Relaxed crystal structures

CeFe2CP (Cmcm), relaxed in r2SCAN:
{"group": "Cmcm", "cell": {"a": 3.67, "b": 10.718, "c": 7.024}, "sites": [["Ce", "4c", 0, 0.4588, 0.25], ["Fe", "8f", 0, 0.1719, 0.0549], ["C", "4a", 0, 0, 0], ["P", "4c", 0, 0.734, 0.25]]}

CeRe2SiC (Cmcm), relaxed in r2SCAN:
{"group": "Cmcm", "cell": {"a": 4.027, "b": 10.9, "c": 7.28}, "sites": [["Ce", "4c", 0, 0.4569, 0.25], ["Re", "8f", 0, 0.1741, 0.0621], ["C", "4a", 0, 0, 0], ["Si", "4c", 0, 0.7341, 0.25]]}

V3CP (Cmcm), relaxed in r2SCAN:
{"group": "Cmcm", "cell": {"a": 3.108, "b": 9.622, "c": 7.48}, "sites": [["V", "4c", 0, 0.9361, 0.25], ["V", "8f", 0, 0.6352, 0.0551], ["C", "4a", 0, 0, 0], ["P", "4c", 0, 0.254, 0.25]]}

VCr2C2 (Cmcm), relaxed in r2SCAN:
{"group": "Cmcm", "cell": {"a": 2.877, "b": 9.451, "c": 7.074}, "sites": [["V", "4c", 0, 0.9082, 0.25], ["Cr", "8f", 0, 0.6427, 0.0797], ["C", "4a", 0, 0, 0], ["C", "4c", 0, 0.2625, 0.25]]}

VCr2C2 (Cmcm), no spin, relaxed in r2SCAN:
{"group": "Cmcm", "cell": {"a": 2.836, "b": 9.135, "c": 7.034}, "sites": [["V", "4c", 0, 0.905, 0.25], ["Cr", "8f", 0, 0.6409, 0.0726], ["C", "4a", 0, 0, 0], ["C", "4c", 0, 0.2521, 0.25]]}

TaW2C2 (Cmcm), relaxed in r2SCAN:
{"group": "Cmcm", "cell": {"a": 3.001, "b": 10.017, "c": 7.798}, "sites": [["Ta", "4c", 0, 0.9054, 0.25], ["W", "8f", 0, 0.6439, 0.0762], ["C", "4a", 0, 0, 0], ["C", "4c", 0, 0.241, 0.25]]}

TaRe2C2 (Cmcm), relaxed in r2SCAN:
{"group": "Cmcm", "cell": {"a": 2.875, "b": 9.822, "c": 8.077}, "sites": [["Ta", "4c", 0, 0.9023, 0.25], ["Re", "8f", 0, 0.6495, 0.0797], ["C", "4a", 0, 0, 0], ["C", "4c", 0, 0.2285, 0.25]]}

Ta2CN2 (Cmcm), relaxed in PBE:
{"group": "Cmcm", "cell": {"a": 2.997, "b": 9.717, "c": 7.551}, "sites": [["Ta", "4a", 0, 0, 0], ["Ta", "4c", 0, 0.2533, 0.25], ["C", "4c", 0, 0.902, 0.25], ["N", "8f", 0, 0.6405, 0.0759]]}

V3C2 (Cmcm), relaxed in r2SCAN:
{"group": "Cmcm", "cell": {"a": 2.92, "b": 9.378, "c": 7.083}, "sites": [["V", "4c", 0, 0.9106, 0.25], ["V", "8f", 0, 0.6397, 0.072], ["C", "4a", 0, 0, 0], ["C", "4c", 0, 0.2626, 0.25]]}

Ta3C2 (Cmcm), relaxed in r2SCAN:
{"group": "Cmcm", "cell": {"a": 3.119, "b": 10.195, "c": 7.833}, "sites": [["Ta", "4c", 0, 0.9109, 0.25], ["Ta", "8f", 0, 0.6383, 0.0735], ["C", "4a", 0, 0, 0], ["C", "4c", 0, 0.2602, 0.25]]}

V2WC2 (Cmcm), relaxed in r2SCAN:
{"group": "Cmcm", "cell": {"a": 2.957, "b": 9.611, "c": 7.307}, "sites": [["W", "4c", 0, 0.9044, 0.25], ["V", "8f", 0, 0.6377, 0.0761], ["C", "4a", 0, 0, 0], ["C", "4c", 0, 0.2508, 0.25]]}

TaV2C2 (Cmcm), relaxed in r2SCAN:
{"group": "Cmcm", "cell": {"a": 2.982, "b": 9.586, "c": 7.566}, "sites": [["Ta", "4c", 0, 0.9061, 0.25], ["V", "8f", 0, 0.634, 0.0791], ["C", "4a", 0, 0, 0], ["C", "4c", 0, 0.246, 0.25]]}

Ta2VC2 (Cmcm), relaxed in r2SCAN:
{"group": "Cmcm", "cell": {"a": 3.079, "b": 10.05, "c": 7.465}, "sites": [["V", "4c", 0, 0.9121, 0.25], ["Ta", "8f", 0, 0.6396, 0.0679], ["C", "4a", 0, 0, 0], ["C", "4c", 0, 0.2705, 0.25]]}

V2FeC2 (Cmcm), relaxed in r2SCAN:
{"group": "Cmcm", "cell": {"a": 2.874, "b": 9.377, "c": 6.909}, "sites": [["Fe", "4c", 0, 0.9024, 0.25], ["V", "8f", 0, 0.6396, 0.0708], ["C", "4a", 0, 0, 0], ["C", "4c", 0, 0.2597, 0.25]]}

V3CN (Cmcm), relaxed in r2SCAN:
{"group": "Cmcm", "cell": {"a": 2.912, "b": 9.329, "c": 6.963}, "sites": [["V", "4c", 0, 0.9109, 0.25], ["V", "8f", 0, 0.6425, 0.0688], ["N", "4a", 0, 0, 0], ["C", "4c", 0, 0.2608, 0.25]]}
